Relaxed structures: I4/mmm K2HgO2(001) on F-43m GaAs(110)

3 cells of K2HgO2(001) on 2 of GaAs(110), with [010] along [1-10]; the film is strained by +3.6% and −2.3% in the plane and −0.1% along its normal. The learned potential PET-MAD placed the film on the substrate, for up to three pairs of terminations. DFT then relaxed up to 6 Å on each side of the interface, with the rest of the substrate held and the rest of the film rigid, and the same atoms of each slab alone.

The interface (24 As, 24 Ga, 9 Hg, 18 K and 18 O atoms), relaxed in r2SCAN+rVV10:
93
Lattice="3.9949 0 0 0 11.2994 0 0 0 57.6" pbc="T T F"
As 3.987 1.229 6.608
As 3.987 6.878 6.608
Ga 1.99 2.421 7.277
Ga 1.99 8.071 7.277
Ga 3.994 0.015 8.761
Ga 3.994 5.665 8.761
As 1.995 4.246 8.861
As 1.995 9.896 8.861
As 3.994 1.387 10.827
As 3.994 7.037 10.827
Ga 1.997 2.811 10.859
Ga 1.997 8.46 10.859
Ga 0 0 12.84
As 1.998 4.237 12.84
Ga 0 5.65 12.84
As 1.998 9.887 12.84
As 0 1.412 14.838
Ga 1.998 2.825 14.838
As 0 7.062 14.838
Ga 1.998 8.475 14.838
Ga 0 0 16.835
As 1.998 4.237 16.835
Ga 0 5.65 16.835
As 1.998 9.887 16.835
As 0 1.412 18.833
Ga 1.998 2.825 18.833
As 0 7.062 18.833
Ga 1.998 8.475 18.833
Ga 0 0 20.83
As 1.998 4.237 20.83
Ga 0 5.65 20.83
As 1.998 9.887 20.83
As 0 1.412 22.828
Ga 1.998 2.825 22.828
As 0 7.062 22.828
Ga 1.998 8.475 22.828
Ga 0 5.634 24.807
As 1.997 9.867 24.848
Ga 0 11.292 24.816
As 1.997 4.216 24.85
As 3.994 1.429 26.822
As 3.995 7.059 26.814
Ga 1.996 2.854 26.914
Ga 1.997 8.483 26.895
Ga 3.994 5.244 28.408
Ga 0 10.901 28.399
As 1.997 9.704 29.033
As 1.996 4.057 29.081
K 1.984 2.157 32.219
K 1.982 5.907 32.272
K 1.982 9.649 32.384
O 3.982 0.272 32.668
O 3.982 4.03 32.678
O 3.98 7.76 32.715
Hg 3.976 0.274 34.636
Hg 3.976 4.022 34.645
Hg 3.975 7.76 34.679
O 3.971 0.254 36.607
O 3.97 4.015 36.615
O 3.97 7.779 36.646
K 1.974 2.133 37.003
K 1.974 5.899 37.003
K 1.974 9.666 37.003
K 3.971 0.25 39.243
K 3.971 4.016 39.243
K 3.971 7.783 39.243
O 1.974 2.133 39.629
O 1.974 5.899 39.629
O 1.974 9.666 39.629
Hg 1.974 2.133 41.616
Hg 1.974 5.9 41.616
Hg 1.974 9.666 41.616
O 1.974 2.133 43.604
O 1.974 5.9 43.604
O 1.974 9.666 43.604
K 3.971 0.25 43.99
K 3.971 4.016 43.99
K 3.971 7.783 43.99
K 1.974 2.133 46.229
K 1.974 5.899 46.229
K 1.974 9.666 46.229
O 3.966 0.249 46.606
O 3.966 4.016 46.606
O 3.966 7.782 46.606
Hg 3.975 0.254 48.577
Hg 3.975 4.02 48.577
Hg 3.975 7.786 48.577
O 3.978 0.253 50.552
O 3.978 4.02 50.552
O 3.978 7.786 50.552
K 1.979 2.136 50.96
K 1.979 5.902 50.96
K 1.979 9.669 50.96

The strained slab of I4/mmm K2HgO2(001) alone (9 Hg, 18 K and 18 O atoms), relaxed in r2SCAN+rVV10:
45
Lattice="3.9949 0 0 0 11.2994 0 0 0 32" pbc="T T F"
K 1.979 2.135 6.682
K 1.977 5.902 6.681
K 1.977 9.668 6.681
O 3.977 0.253 7.063
O 3.977 4.02 7.063
O 3.976 7.786 7.063
Hg 3.97 0.249 9.032
Hg 3.971 4.016 9.033
Hg 3.97 7.782 9.033
O 3.963 0.245 11
O 3.963 4.011 11
O 3.963 7.778 11
K 1.967 2.128 11.386
K 1.967 5.894 11.386
K 1.967 9.661 11.386
K 3.964 0.245 13.626
K 3.964 4.011 13.626
K 3.964 7.777 13.626
O 1.967 2.128 14.012
O 1.967 5.894 14.012
O 1.967 9.661 14.012
Hg 1.967 2.128 15.999
Hg 1.967 5.894 15.999
Hg 1.967 9.661 15.999
O 1.967 2.128 17.986
O 1.967 5.894 17.986
O 1.967 9.661 17.986
K 3.964 0.245 18.373
K 3.964 4.011 18.373
K 3.964 7.777 18.373
K 1.967 2.128 20.612
K 1.967 5.894 20.612
K 1.967 9.661 20.612
O 3.959 0.244 20.989
O 3.959 4.01 20.989
O 3.959 7.777 20.989
Hg 3.968 0.248 22.96
Hg 3.968 4.015 22.96
Hg 3.968 7.781 22.96
O 3.971 0.248 24.935
O 3.971 4.015 24.935
O 3.971 7.781 24.935
K 1.972 2.131 25.343
K 1.972 5.897 25.343
K 1.972 9.664 25.343
